Relaxed crystal structures

K4Ti3S14 (C2/c), relaxed in r2SCAN+rVV10:
{"group": "C2/c", "cell": {"a": 21.875, "b": 8.225, "c": 13.132, "beta": 118.02}, "sites": [["Ti", "4e", 0, 0.4428, 0.25], ["Ti", "8f", 0.1699, 0.3021, 0.4041], ["S", "8f", 0.0655, 0.4122, 0.4515], ["S", "8f", 0.0414, 0.6508, 0.3963], ["S", "8f", 0.0723, 0.1574, 0.2601], ["S", "8f", 0.1202, 0.4935, 0.2501], ["S", "8f", 0.1127, 0.0597, 0.4234], ["S", "8f", 0.1969, 0.5944, 0.3979], ["S", "8f", 0.2418, 0.3105, 0.62], ["K", "8f", 0.1858, 0.6924, 0.6162], ["K", "8f", 0.3941, 0.66, 0.8388]]}

Tl4Ti3S14 (C2/c), relaxed in r2SCAN+rVV10:
{"group": "C2/c", "cell": {"a": 20.356, "b": 8.007, "c": 12.614, "beta": 109.61}, "sites": [["Tl", "8f", 0.0685, 0.2463, 0.1526], ["Tl", "8f", 0.2078, 0.341, 0.6128], ["Ti", "4e", 0, 0.7487, 0.25], ["Ti", "8f", 0.1665, 0.2452, 0.9153], ["S", "8f", 0.0457, 0.335, 0.6005], ["S", "8f", 0.066, 0.0767, 0.9246], ["S", "8f", 0.0829, 0.4747, 0.8707], ["S", "8f", 0.1008, 0.1482, 0.7062], ["S", "8f", 0.1476, 0.0606, 0.4058], ["S", "8f", 0.1739, 0.4878, 0.336], ["S", "8f", 0.2169, 0.2881, 0.106]]}

NaTiS4 (C2/c), relaxed in r2SCAN:
{"group": "C2/c", "cell": {"a": 12.603, "b": 7.036, "c": 13.555, "beta": 103.37}, "sites": [["Ti", "8f", 0.0042, 0.968, 0.3748], ["S", "8f", 0.0832, 0.1886, 0.2584], ["S", "8f", 0.1352, 0.7514, 0.2182], ["S", "8f", 0.1591, 0.7711, 0.3753], ["S", "8f", 0.0483, 0.2124, 0.4951], ["Na", "8f", 0.3628, 0.9419, 0.4146]]}

NaTiS4 (C2/c), relaxed in r2SCAN+rVV10:
{"group": "C2/c", "cell": {"a": 12.175, "b": 6.877, "c": 13.476, "beta": 103.47}, "sites": [["Ti", "8f", 0.0031, 0.9605, 0.3753], ["S", "8f", 0.0865, 0.1866, 0.2573], ["S", "8f", 0.1384, 0.7349, 0.2215], ["S", "8f", 0.161, 0.7528, 0.379], ["S", "8f", 0.0656, 0.205, 0.4976], ["Na", "8f", 0.3681, 0.9307, 0.4163]]}

NaTiS4 (P21/c), relaxed in r2SCAN+rVV10:
{"group": "P2_1/c", "cell": {"a": 12.193, "b": 6.822, "c": 12.507, "beta": 107.06}, "sites": [["Na", "4e", 0.0453, 0.1745, 0.1212], ["Na", "4e", 0.4037, 0.1857, 0.1275], ["Ti", "4e", 0.2295, 0.7265, 0.1144], ["Ti", "4e", 0.2793, 0.6997, 0.3736], ["S", "4e", 0.0449, 0.5953, 0.1064], ["S", "4e", 0.0951, 0.7016, 0.7344], ["S", "4e", 0.1756, 0.517, 0.4968], ["S", "4e", 0.2343, 0.0036, 0.466], ["S", "4e", 0.2597, 0.0885, 0.7582], ["S", "4e", 0.3744, 0.6253, 0.7695], ["S", "4e", 0.3899, 0.6288, 0.0448], ["S", "4e", 0.4054, 0.0792, 0.8941]]}

TlTiS4 (P21/c), relaxed in r2SCAN+rVV10:
{"group": "P2_1/c", "cell": {"a": 12.272, "b": 7.749, "c": 12.534, "beta": 107.45}, "sites": [["Tl", "4e", 0.0658, 0.1847, 0.1243], ["Tl", "4e", 0.3962, 0.1893, 0.1316], ["Ti", "4e", 0.2273, 0.7247, 0.1138], ["Ti", "4e", 0.278, 0.7137, 0.3741], ["S", "4e", 0.0419, 0.612, 0.1076], ["S", "4e", 0.0962, 0.6987, 0.728], ["S", "4e", 0.1719, 0.5544, 0.489], ["S", "4e", 0.2379, 0.9823, 0.469], ["S", "4e", 0.2579, 0.0377, 0.7585], ["S", "4e", 0.3684, 0.6297, 0.7664], ["S", "4e", 0.3906, 0.6406, 0.0477], ["S", "4e", 0.4055, 0.0301, 0.8911]]}

Na8Ti8S31 (P1), relaxed in r2SCAN+rVV10:
{"group": "P1", "cell": {"a": 12.195, "b": 6.805, "c": 12.421, "alpha": 90.78, "beta": 107.51, "gamma": 90.74}, "sites": [["Na", "1a", 0.0453, 0.1745, 0.1212], ["Na", "1a", 0.9495, 0.7146, 0.3459], ["Na", "1a", 0.9415, 0.8785, 0.8476], ["Na", "1a", 0.0404, 0.3528, 0.6022], ["Na", "1a", 0.3978, 0.2205, 0.1072], ["Na", "1a", 0.5898, 0.7268, 0.3563], ["Na", "1a", 0.5858, 0.8516, 0.8512], ["Na", "1a", 0.3985, 0.3407, 0.6082], ["Ti", "1a", 0.2249, 0.7741, 0.0999], ["Ti", "1a", 0.7664, 0.2638, 0.3718], ["Ti", "1a", 0.7666, 0.3186, 0.8752], ["Ti", "1a", 0.2181, 0.8045, 0.5936], ["Ti", "1a", 0.263, 0.7162, 0.3516], ["Ti", "1a", 0.7129, 0.2329, 0.1111], ["Ti", "1a", 0.7202, 0.3484, 0.6145], ["Ti", "1a", 0.2704, 0.8277, 0.8551], ["S", "1a", 0.949, 0.1291, 0.3766], ["S", "1a", 0.9521, 0.4605, 0.8956], ["S", "1a", 0.0348, 0.9324, 0.5873], ["S", "1a", 0.0844, 0.7282, 0.7141], ["S", "1a", 0.9062, 0.266, 0.759], ["S", "1a", 0.8999, 0.3316, 0.2488], ["S", "1a", 0.0838, 0.7643, 0.188], ["S", "1a", 0.1626, 0.5441, 0.4715], ["S", "1a", 0.8161, 0.0546, -0.0141], ["S", "1a", 0.8227, 0.5254, 0.4889], ["S", "1a", 0.1656, 1.017, 0.9759], ["S", "1a", 0.222, 0.0308, 0.4437], ["S", "1a", 0.7606, 0.5435, 0.0277], ["S", "1a", 0.7642, 1.0389, 0.523], ["S", "1a", 0.2192, 0.5301, 0.95], ["S", "1a", 0.2523, 0.1157, 0.7396], ["S", "1a", 0.7354, 0.6371, 0.7325], ["S", "1a", 0.7316, 0.9456, 0.2253], ["S", "1a", 0.2645, 0.4326, 0.238], ["S", "1a", 0.3622, 0.6522, 0.7478], ["S", "1a", 0.6232, 0.1682, 0.7152], ["S", "1a", 0.6198, 0.408, 0.2173], ["S", "1a", 0.3649, 0.9121, 0.2535], ["S", "1a", 0.3809, 0.6565, 0.0247], ["S", "1a", 0.6079, 0.1655, 0.4428], ["S", "1a", 0.6046, 0.4117, 0.9415], ["S", "1a", 0.3772, 0.9008, 0.5237], ["S", "1a", 0.3994, 0.1091, 0.8761], ["S", "1a", 0.592, 0.6213, 0.5919], ["S", "1a", 0.5849, 0.9514, 0.0881], ["S", "1a", 0.4035, 0.4583, 0.381]]}
